Relaxed point defects in AgBO2 (Cc)

Each is one defect in a periodic cell, named by the atoms that it adds and removes. Nearby atoms may have rearranged, and its site needn't be the most stable one. Unless it was free, the lattice is the bulk crystal's, which may come from another functional.

One O vacancy (Ag18B18O35), relaxed in r2SCAN:
71
Lattice="7.173 -6.1548 -4.27 7.173 6.1548 -4.27 4.8355 18.4645 8.76" pbc="T T T"
Ag 11.725 3.192 -6.376
B 10.195 0.584 -5.889
O 10.503 1.779 -5.349
O 12.221 5.589 -5.195
O 9.87 -0.535 -5.14
Ag 9.207 2.99 -4.171
B 9.782 -0.758 -3.761
B 12.263 5.345 -3.822
B 7.731 5.664 -3.712
O 12.637 4.116 -3.399
O 8.049 4.475 -3.178
O 5.213 0.466 -3.066
O 9.516 0.347 -2.976
O 11.9 6.393 -2.999
O 7.398 6.791 -2.936
Ag 11.263 3.028 -2.212
Ag 13.257 9.344 -2.157
Ag 6.739 3.214 -2.101
Ag 8.666 9.131 -1.902
B 5.281 0.569 -1.678
B 11.759 6.676 -1.65
B 7.43 7.036 -1.576
B 13.811 12.975 -1.491
O 11.972 7.942 -1.229
O 5.575 1.763 -1.123
O 14.161 14.17 -0.987
O 11.383 5.657 -0.8
O 9.168 11.834 -0.779
O 7.426 5.952 -0.749
O 13.392 11.92 -0.712
Ag 6.62 8.766 -0.326
Ag 8.647 2.992 -0.02
Ag 10.695 9.085 0.034
Ag 4.151 2.793 0.101
Ag 17.077 15.32 0.114
Ag 12.812 15.308 0.164
B 7.197 5.644 0.591
B 9.169 11.691 0.602
B 13.367 11.761 0.673
B 15.485 17.892 0.669
O 2.779 4.151 0.994
O 7.448 4.399 1.022
O 9.607 10.535 1.142
O 11.615 16.702 1.172
O 15.969 16.745 1.184
O 10.825 6.635 1.313
O 6.713 6.654 1.394
O 8.713 12.743 1.37
O 12.96 12.814 1.465
O 15.042 18.92 1.479
Ag 8.142 9.385 2.158
Ag 14.62 15.549 2.3
Ag 10.228 15.55 2.285
B 2.371 6.711 2.664
B 8.663 12.935 2.746
B 10.779 19.113 2.699
B 12.987 12.996 2.847
O 2.777 7.915 3.129
O 11.207 20.27 3.236
O 9.003 14.136 3.25
O 13.423 14.165 3.352
O 10.292 18.083 3.474
O 8.26 11.891 3.554
Ag 7.701 15.301 4.424
Ag 12.028 15.359 4.421
B 4.099 11.707 4.85
B 10.322 17.867 4.853
O 10.605 16.633 5.301
O 6.581 16.739 5.471
Ag 5.239 15.534 6.549
O 5.391 18.12 7.937
